Relaxed structures from a DFT study of Gd in place of Hf at the 180° domain wall on (100) in polar orthorhombic (Pca21) HfO2

They can include metastable forms and reference structures, such as a clean host or a free molecule. Learned potentials proposed many of the starting structures, and made any amorphous part.

The defect with the wall at one place (GdHf63O128, charge -1), relaxed in r2SCAN+rVV10:
192
Lattice="5.0433 5.0175 0 -5.0433 5.0175 0 -0.0796 -0.0986 41.7542" pbc="T T T"
Hf -4.948 4.925 0.161
Hf 0.095 4.925 0.161
O -2.796 5.772 0.604
O 2.247 5.772 0.604
O -1.246 3.401 1.253
O -1.246 8.418 1.253
O 1.274 3.592 1.357
O 1.274 8.61 1.357
O -0.478 0.783 1.937
O -0.478 5.801 1.937
Hf -2.413 4.885 2.429
Hf 2.63 4.885 2.429
Hf 0.06 2.562 2.767
Hf 0.06 7.58 2.767
O -3.091 6.623 3.229
O 1.952 6.623 3.229
O -1.178 3.941 3.841
O 3.865 3.941 3.841
O -3.707 3.923 3.964
O 1.337 3.923 3.964
O -0.603 1.585 4.512
O -0.604 6.602 4.512
Hf -2.45 2.561 5.029
Hf -2.45 7.578 5.03
Hf 0.073 4.887 5.376
Hf 0.073 9.905 5.375
O -3.128 5.864 5.862
O 1.915 5.864 5.862
O -1.191 3.514 6.428
O -1.191 8.532 6.427
O 1.331 3.522 6.574
O 1.331 8.539 6.574
O -0.612 0.85 7.117
O -0.612 5.867 7.116
Hf -2.455 4.891 7.644
Hf 2.589 4.892 7.644
Hf 0.064 2.561 7.986
Hf 0.064 7.578 7.986
O -3.138 6.604 8.476
O 1.906 6.604 8.476
O -1.196 3.937 9.031
O 3.847 3.937 9.029
O -3.719 3.932 9.181
O 1.325 3.932 9.182
O -0.621 1.586 9.722
O -0.622 6.602 9.722
Hf -2.461 2.566 10.258
Hf 2.582 2.565 10.257
Hf 0.061 4.896 10.599
Hf 0.061 9.914 10.598
O -3.143 5.871 11.085
O 1.9 5.871 11.084
O -1.2 3.523 11.639
O -1.2 8.542 11.634
O 1.32 3.527 11.791
O 1.321 8.545 11.788
O -0.624 0.861 12.33
O -0.625 5.877 12.328
Hf -2.466 4.897 12.871
Hf 2.578 4.897 12.87
Hf 0.058 2.566 13.215
Hf 0.058 7.584 13.211
O -3.145 6.613 13.691
O 1.901 6.615 13.69
O 3.841 3.94 14.234
O -1.204 3.941 14.25
O -3.728 3.945 14.391
O 1.316 3.94 14.398
O -0.625 1.592 14.95
O -0.622 6.6 14.938
Hf -2.47 2.573 15.479
Hf 2.581 2.576 15.48
Hf -4.983 4.907 15.83
Hf 0.057 4.899 15.833
O -3.141 5.882 16.304
O 1.903 5.868 16.295
O -1.194 8.552 16.823
O -1.208 3.524 16.868
O 1.323 3.521 17.004
O 1.317 8.533 16.969
O -0.58 0.837 17.612
O -0.615 5.87 17.569
Hf -2.496 4.897 18.092
Hf 2.581 4.873 18.087
Hf 0.107 7.562 18.428
Hf 0.047 2.609 18.461
O 1.993 6.613 18.895
O -3.155 6.602 18.97
O 3.772 3.799 19.397
O -3.698 3.905 19.524
O -1.232 4.03 19.487
O 1.291 4.001 19.607
O -0.517 1.868 20.26
O -0.374 6.685 20.275
Hf -2.462 2.566 20.701
Hf -2.428 7.572 20.714
Hf 0.024 4.849 21.047
Gd -5.01 4.923 21.005
O 2.445 5.71 21.449
O -2.523 5.738 21.491
O 1.229 3.321 22.152
O -1.273 3.598 22.224
O 1.29 8.283 22.242
O -1.324 8.541 22.281
O 0.335 5.714 22.911
O 0.427 0.737 23.043
Hf 2.376 4.843 23.307
Hf -2.663 4.853 23.332
Hf -0.092 2.534 23.666
Hf -0.086 7.548 23.659
O 3.032 6.592 24.128
O -2.005 6.584 24.178
O -3.879 3.916 24.794
O 1.165 3.916 24.755
O -1.362 3.888 24.894
O 3.685 3.896 24.89
O 0.537 1.609 25.512
O 0.566 6.58 25.457
Hf -2.628 2.528 25.919
Hf 2.417 2.531 25.923
Hf -0.105 4.856 26.265
Hf -0.102 9.881 26.263
O -1.949 5.838 26.805
O 3.085 5.833 26.795
O 1.162 3.502 27.361
O 1.162 8.505 27.362
O -1.364 3.489 27.504
O -1.363 8.51 27.504
O 0.57 0.811 28.072
O 0.568 5.837 28.061
Hf -2.626 4.865 28.536
Hf 2.416 4.868 28.534
Hf -0.1 2.536 28.875
Hf -0.101 7.556 28.876
O -1.947 6.575 29.419
O 3.097 6.577 29.416
O -3.886 3.906 29.966
O 1.157 3.907 29.963
O -1.366 3.91 30.112
O 3.677 3.911 30.112
O 0.573 1.566 30.67
O 0.576 6.581 30.667
Hf -2.627 2.537 31.148
Hf 2.416 2.537 31.147
Hf -0.105 4.867 31.489
Hf -0.105 9.885 31.489
O -1.946 5.848 32.028
O 3.097 5.847 32.028
O 1.153 3.502 32.57
O 1.153 8.518 32.57
O -1.37 3.496 32.719
O -1.37 8.513 32.719
O 0.571 0.828 33.276
O 0.57 5.846 33.276
Hf -2.63 4.873 33.76
Hf 2.413 4.873 33.76
Hf -0.11 2.542 34.102
Hf -0.11 7.56 34.102
O -1.954 6.584 34.634
O 3.09 6.584 34.634
O -3.896 3.912 35.177
O 1.147 3.912 35.176
O -1.374 3.92 35.322
O 3.669 3.92 35.323
O 0.563 1.57 35.889
O 0.563 6.587 35.889
Hf -2.638 2.546 36.37
Hf 2.405 2.546 36.37
Hf -0.114 4.872 36.717
Hf -0.114 9.89 36.717
O -1.961 5.849 37.239
O 3.082 5.849 37.239
O 1.142 3.51 37.786
O 1.142 8.528 37.786
O -1.386 3.492 37.909
O -1.386 8.509 37.909
O 0.527 0.81 38.522
O 0.527 5.828 38.522
Hf -2.624 4.871 38.979
Hf 2.419 4.871 38.979
Hf -0.151 2.549 39.318
Hf -0.151 7.566 39.318
O -2.085 6.65 39.814
O 2.958 6.65 39.814
O -3.838 3.842 40.394
O 1.205 3.842 40.394
O -1.319 4.032 40.498
O 3.724 4.032 40.498
O 0.233 1.663 41.146
O 0.233 6.68 41.146
Hf -2.66 2.509 41.586
Hf 2.383 2.509 41.586

The defect with the wall at one place (GdHf63O128, charge -1), relaxed in r2SCAN+rVV10:
192
Lattice="5.0433 5.0175 0 -5.0433 5.0175 0 -0.0796 -0.0986 41.7542" pbc="T T T"
Hf -4.946 4.927 0.16
Hf 0.097 4.927 0.16
O -2.795 5.774 0.605
O 2.248 5.774 0.605
O -1.244 3.401 1.252
O -1.244 8.419 1.252
O 1.276 3.594 1.357
O 1.275 8.611 1.357
O -0.477 0.784 1.937
O -0.477 5.802 1.937
Hf -2.41 4.884 2.429
Hf 2.633 4.884 2.429
Hf 0.064 2.562 2.767
Hf 0.064 7.58 2.767
O -3.088 6.622 3.229
O 1.956 6.622 3.229
O -1.174 3.94 3.841
O 3.87 3.94 3.841
O -3.701 3.921 3.964
O 1.342 3.921 3.965
O -0.598 1.582 4.512
O -0.598 6.6 4.512
Hf -2.444 2.558 5.03
Hf -2.444 7.576 5.03
Hf 0.08 4.885 5.376
Hf 0.08 9.902 5.376
O -3.121 5.861 5.863
O 1.923 5.861 5.863
O -1.183 3.51 6.427
O -1.183 8.528 6.427
O 1.339 3.518 6.575
O 1.339 8.535 6.575
O -0.604 0.845 7.117
O -0.604 5.862 7.117
Hf -2.445 4.885 7.645
Hf 2.599 4.886 7.645
Hf 0.075 2.555 7.987
Hf 0.075 7.573 7.987
O -3.127 6.598 8.477
O 1.916 6.598 8.477
O -1.185 3.93 9.031
O 3.859 3.93 9.03
O -3.707 3.925 9.182
O 1.337 3.924 9.183
O -0.609 1.578 9.723
O -0.609 6.595 9.722
Hf -2.448 2.558 10.259
Hf -2.448 7.575 10.259
Hf 0.074 4.888 10.6
Hf 0.075 9.907 10.599
O -3.13 5.863 11.087
O 1.913 5.863 11.086
O -1.185 3.514 11.64
O -1.185 8.533 11.634
O 1.335 3.519 11.793
O 1.336 8.536 11.79
O -0.61 0.851 12.33
O -0.611 5.867 12.329
Hf -2.449 4.885 12.873
Hf 2.595 4.886 12.873
Hf 0.074 2.554 13.216
Hf 0.075 7.572 13.213
O -3.131 6.599 13.695
O 1.916 6.601 13.694
O 3.859 3.928 14.236
O -1.185 3.93 14.252
O -3.708 3.93 14.397
O 1.335 3.925 14.404
O -0.61 1.578 14.944
O -0.608 6.586 14.935
Hf -2.451 2.559 15.485
Hf -2.444 7.577 15.484
Hf -4.965 4.896 15.831
Hf 0.075 4.887 15.833
O -3.126 5.869 16.312
O 1.914 5.86 16.3
O -1.173 8.534 16.825
O -1.185 3.507 16.873
O 1.344 3.514 17.016
O 1.337 8.523 16.987
O -0.587 0.842 17.582
O -0.612 5.867 17.555
Hf -2.462 4.882 18.102
Hf 2.605 4.864 18.092
Hf 0.109 7.548 18.432
Hf 0.069 2.586 18.467
O 1.932 6.552 18.929
O -3.164 6.561 18.98
O 3.822 3.831 19.402
O -3.648 3.854 19.547
O -1.17 4.036 19.498
O 1.341 3.924 19.645
O -0.639 1.752 20.182
O -0.498 6.639 20.251
Hf -2.445 2.571 20.713
Hf -2.398 7.576 20.733
Gd -4.955 4.919 21.031
Hf 0.102 4.879 21.073
O 2.031 5.804 21.54
O -2.881 5.831 21.582
O -1.166 3.524 22.144
O 1.334 3.47 22.242
O -1.221 8.46 22.227
O 1.391 8.457 22.301
O -0.405 5.768 22.955
O -0.525 0.815 23.068
Hf -2.408 4.873 23.333
Hf 2.603 4.888 23.346
Hf 0.133 2.574 23.682
Hf 0.108 7.587 23.668
O -2.779 6.717 24.098
O 2.189 6.709 24.111
O -1.273 3.773 24.835
O -3.796 4.128 24.833
O 1.251 4.126 24.84
O 3.761 3.806 24.854
O 0.296 1.732 25.606
O 0.216 6.738 25.595
Hf 2.381 2.564 25.947
Hf 2.348 7.585 25.939
Hf -0.114 4.885 26.277
Hf 4.935 4.902 26.264
O -2.074 5.801 26.736
O 2.98 5.823 26.731
O 1.16 3.491 27.395
O 1.149 8.507 27.389
O -1.372 3.527 27.5
O -1.369 8.552 27.505
O 0.519 0.805 28.091
O 0.524 5.827 28.081
Hf -2.65 4.879 28.536
Hf 2.398 4.882 28.533
Hf -0.116 2.557 28.874
Hf -0.119 7.575 28.875
O -1.978 6.601 29.393
O 3.066 6.603 29.395
O -3.899 3.923 29.972
O 1.146 3.927 29.972
O -1.379 3.924 30.111
O 3.664 3.924 30.113
O 0.553 1.585 30.671
O 0.553 6.6 30.669
Hf -2.642 2.55 31.145
Hf 2.401 2.551 31.145
Hf -0.115 4.879 31.488
Hf -0.115 9.898 31.489
O -1.962 5.858 32.019
O 3.081 5.858 32.02
O 1.145 3.511 32.572
O 1.144 8.529 32.571
O -1.379 3.508 32.718
O -1.378 8.525 32.718
O 0.559 0.837 33.276
O 0.56 5.855 33.275
Hf -2.639 4.883 33.758
Hf 2.405 4.883 33.759
Hf -0.118 2.554 34.102
Hf -0.118 7.571 34.101
O -1.961 6.594 34.631
O 3.082 6.594 34.631
O -3.901 3.921 35.176
O 1.142 3.921 35.176
O -1.38 3.929 35.321
O 3.664 3.929 35.322
O 0.556 1.579 35.888
O 0.557 6.596 35.888
Hf -2.643 2.554 36.37
Hf 2.401 2.554 36.37
Hf -0.118 4.88 36.716
Hf -0.118 9.897 36.716
O -1.965 5.856 37.237
O 3.078 5.856 37.237
O 1.139 3.517 37.786
O 1.139 8.534 37.786
O -1.389 3.498 37.908
O -1.389 8.516 37.908
O 0.525 0.816 38.521
O 0.525 5.834 38.521
Hf -2.626 4.876 38.979
Hf 2.417 4.876 38.979
Hf -0.152 2.554 39.317
Hf -0.152 7.572 39.317
O -2.085 6.654 39.813
O 2.958 6.654 39.813
O -3.838 3.845 40.393
O 1.205 3.845 40.393
O -1.319 4.037 40.497
O 3.724 4.037 40.497
O 0.234 1.665 41.145
O 0.234 6.683 41.145
Hf -2.659 2.512 41.586
Hf 2.384 2.512 41.586

The defect with the wall at one place (GdHf63O128, charge -1), relaxed in r2SCAN+rVV10:
192
Lattice="5.0433 5.0175 0 -5.0433 5.0175 0 -0.0796 -0.0986 41.7542" pbc="T T T"
Hf -4.947 4.925 0.16
Hf 0.096 4.925 0.16
O -2.795 5.772 0.605
O 2.249 5.772 0.605
O -1.244 3.4 1.252
O -1.244 8.418 1.252
O 1.276 3.592 1.357
O 1.275 8.61 1.357
O -0.476 0.782 1.937
O -0.476 5.8 1.937
Hf -2.41 4.883 2.429
Hf 2.633 4.883 2.429
Hf 0.064 2.561 2.767
Hf 0.064 7.579 2.767
O -3.087 6.621 3.229
O 1.957 6.621 3.229
O -1.173 3.939 3.841
O 3.87 3.939 3.841
O -3.701 3.921 3.965
O 1.343 3.921 3.965
O -0.597 1.581 4.512
O -0.597 6.599 4.512
Hf -2.444 2.557 5.03
Hf -2.444 7.575 5.03
Hf 0.081 4.884 5.376
Hf 0.081 9.901 5.376
O -3.12 5.86 5.864
O 1.923 5.86 5.864
O -1.182 3.509 6.428
O -1.182 8.527 6.427
O 1.34 3.517 6.576
O 1.34 8.535 6.575
O -0.603 0.845 7.118
O -0.603 5.862 7.118
Hf -2.444 4.885 7.646
Hf 2.599 4.886 7.646
Hf 0.076 2.555 7.987
Hf 0.076 7.572 7.987
O -3.126 6.597 8.478
O 1.917 6.598 8.478
O -1.183 3.93 9.032
O 3.86 3.93 9.03
O -3.706 3.925 9.183
O 1.338 3.924 9.184
O -0.608 1.578 9.723
O -0.608 6.595 9.723
Hf -2.447 2.558 10.26
Hf -2.447 7.575 10.259
Hf 0.076 4.889 10.601
Hf 0.076 9.907 10.6
O -3.129 5.864 11.088
O 1.914 5.863 11.087
O -1.184 3.514 11.64
O -1.184 8.533 11.635
O 1.337 3.52 11.795
O 1.337 8.537 11.792
O -0.61 0.852 12.331
O -0.61 5.868 12.329
Hf -2.448 4.886 12.874
Hf 2.596 4.887 12.874
Hf 0.076 2.555 13.217
Hf 0.076 7.573 13.213
O -3.13 6.598 13.697
O 1.916 6.601 13.695
O 3.861 3.929 14.237
O -1.184 3.931 14.252
O -3.706 3.93 14.399
O 1.336 3.925 14.406
O -0.611 1.578 14.943
O -0.609 6.586 14.935
Hf -2.449 2.56 15.486
Hf -2.442 7.578 15.486
Hf -4.963 4.897 15.832
Hf 0.077 4.889 15.834
O -3.128 5.872 16.316
O 1.912 5.864 16.303
O -1.171 8.535 16.825
O -1.183 3.509 16.872
O 1.347 3.518 17.021
O 1.34 8.527 16.992
O -0.593 0.847 17.575
O -0.617 5.872 17.552
Hf -2.459 4.882 18.104
Hf 2.607 4.867 18.094
Hf 0.107 7.549 18.433
Hf 0.069 2.587 18.467
O 1.919 6.544 18.937
O -3.171 6.555 18.989
O 3.825 3.838 19.404
O -1.165 4.035 19.495
O -3.641 3.849 19.557
O 1.343 3.921 19.656
O -0.658 1.735 20.164
O -0.519 6.635 20.238
Hf -2.441 2.568 20.718
Hf -2.4 7.581 20.735
Gd -4.949 4.919 21.033
Hf 0.1 4.89 21.077
O 1.995 5.831 21.567
O -2.906 5.864 21.614
O -1.159 3.524 22.132
O -1.213 8.444 22.232
O 1.338 3.496 22.269
O 1.408 8.478 22.338
O -0.473 5.806 22.92
O -0.626 0.873 22.988
Hf -2.396 4.876 23.346
Hf 2.613 4.877 23.352
Hf 0.103 2.57 23.696
Hf 0.105 7.584 23.696
O -3.075 6.616 24.204
O 1.961 6.601 24.234
O -1.173 3.898 24.785
O 3.865 3.913 24.807
O 1.348 3.948 24.893
O -3.697 3.951 24.894
O -0.469 1.649 25.605
O -0.495 6.641 25.569
Hf -2.433 2.536 25.954
Hf -2.438 7.557 25.951
Hf -4.928 4.869 26.282
Hf 0.12 4.866 26.286
O -2.809 5.718 26.708
O 2.239 5.716 26.714
O 1.248 3.3 27.449
O 1.248 8.315 27.447
O -1.275 3.647 27.452
O -1.276 8.653 27.456
O 0.255 0.688 28.203
O 0.255 5.712 28.194
Hf -2.68 4.859 28.557
Hf 2.368 4.855 28.56
Hf -0.116 2.538 28.883
Hf -0.114 7.557 28.885
O -2.072 6.633 29.341
O 2.972 6.634 29.34
O -3.893 3.94 30.002
O 1.149 3.94 30
O -1.374 3.898 30.11
O 3.669 3.898 30.113
O 0.518 1.604 30.693
O 0.52 6.619 30.692
Hf -2.651 2.548 31.147
Hf 2.392 2.547 31.148
Hf -0.122 4.872 31.489
Hf -0.121 9.891 31.49
O -1.982 5.844 32.001
O 3.062 5.844 32.001
O 1.141 3.504 32.58
O 1.141 8.521 32.58
O -1.383 3.504 32.718
O -1.383 8.522 32.718
O 0.548 0.829 33.279
O 0.547 5.846 33.279
Hf -2.645 4.878 33.758
Hf 2.398 4.878 33.758
Hf -0.121 2.55 34.102
Hf -0.121 7.568 34.102
O -1.969 6.592 34.625
O 3.074 6.592 34.625
O -3.903 3.92 35.179
O 1.14 3.92 35.179
O -1.382 3.925 35.321
O 3.661 3.925 35.321
O 0.551 1.577 35.889
O 0.551 6.595 35.889
Hf -2.646 2.551 36.369
Hf 2.398 2.551 36.369
Hf -0.12 4.877 36.716
Hf -0.12 9.894 36.716
O -1.969 5.853 37.236
O 3.074 5.853 37.236
O 1.137 3.513 37.786
O 1.137 8.531 37.786
O -1.391 3.495 37.908
O -1.391 8.513 37.908
O 0.522 0.812 38.521
O 0.522 5.83 38.521
Hf -2.628 4.874 38.978
Hf 2.416 4.874 38.978
Hf -0.153 2.552 39.317
Hf -0.153 7.569 39.317
O -2.087 6.652 39.812
O 2.956 6.651 39.812
O -3.839 3.843 40.393
O 1.204 3.843 40.393
O -1.32 4.034 40.497
O 3.723 4.034 40.497
O 0.232 1.663 41.145
O 0.232 6.681 41.145
Hf -2.659 2.51 41.585
Hf 2.384 2.51 41.585
